Relaxed point defects in La4Pd3Sn (Pmm2)

Each is one defect in a periodic cell, named by the atoms that it adds and removes. Nearby atoms may have rearranged, and its site needn't be the most stable one. Unless it was free, the lattice is the bulk crystal's, which may come from another functional.

One interstitial S atom (La32Pd24SSn8), relaxed in r2SCAN with the lattice free:
65
Lattice="-8.4676 -9.3519 0 8.4676 0 -11.208 16.9352 -18.7038 -22.416" pbc="T T T"
Pd 23.269 -18.722 -31.011
Pd 19.035 -23.398 -30.948
La 19.035 -18.69 -28.025
La 14.673 -23.398 -27.888
Pd 12.64 -25.73 -27.382
Pd 16.879 -21.011 -27.341
Pd 12.582 -23.398 -25.52
Pd 16.842 -18.651 -25.54
La 10.567 -25.773 -25.021
La 10.567 -21.022 -25.021
La 14.749 -21.036 -25.041
La 14.854 -16.407 -25.041
La 12.675 -23.398 -22.439
La 16.927 -14.046 -22.439
La 8.419 -18.745 -22.324
La 12.715 -18.745 -22.324
Sn 10.567 -16.439 -21.658
Sn 14.787 -16.33 -21.674
Sn 14.787 -11.762 -21.674
Sn 10.567 -21.071 -21.638
Pd 10.567 -14.046 -19.855
Pd 10.567 -18.726 -19.798
Pd 14.789 -14.046 -19.805
Pd 14.801 -9.37 -19.803
La 8.447 -16.353 -19.152
La 12.688 -16.353 -19.152
La 12.688 -11.739 -19.152
La 8.455 -21.152 -19.09
La 6.334 -18.722 -16.77
La 10.567 -9.402 -16.817
La 6.462 -14.046 -16.68
La 10.567 -14.046 -16.701
Pd 4.172 -21.066 -16.174
Pd 8.495 -16.378 -16.174
Pd 8.495 -11.714 -16.174
Pd 4.256 -16.432 -16.133
Pd 4.483 -14.046 -14.452
Pd 4.293 -18.793 -14.332
Pd 8.553 -14.046 -14.312
Pd 8.374 -9.441 -14.332
La 2.1 -16.797 -13.831
La 6.386 -11.684 -13.833
La 6.281 -7.055 -13.833
S 2.1 -14.046 -13.437
La 4.146 -14.046 -11.33
La 8.522 -4.694 -11.33
La -0.048 -9.347 -11.116
La 4.248 -9.347 -11.116
Sn 2.1 -11.653 -10.45
Sn 6.348 -6.978 -10.466
Sn 6.348 -2.41 -10.466
Sn 2.1 -7.021 -10.43
Pd 2.1 -9.366 -8.59
Pd 6.346 -4.694 -8.597
La -0.021 -11.739 -7.944
La -0.013 -6.939 -7.882
La 4.212 -6.939 -7.882
La 4.212 -2.448 -7.882
La -2.134 -9.37 -5.562
La 2.1 -4.694 -5.292
Pd -4.212 -11.659 -4.925
Pd -0.056 -7.08 -4.925
Pd -0.283 -4.694 -3.244
Pd -4.175 -9.299 -3.124
La -6.368 -11.295 -2.623
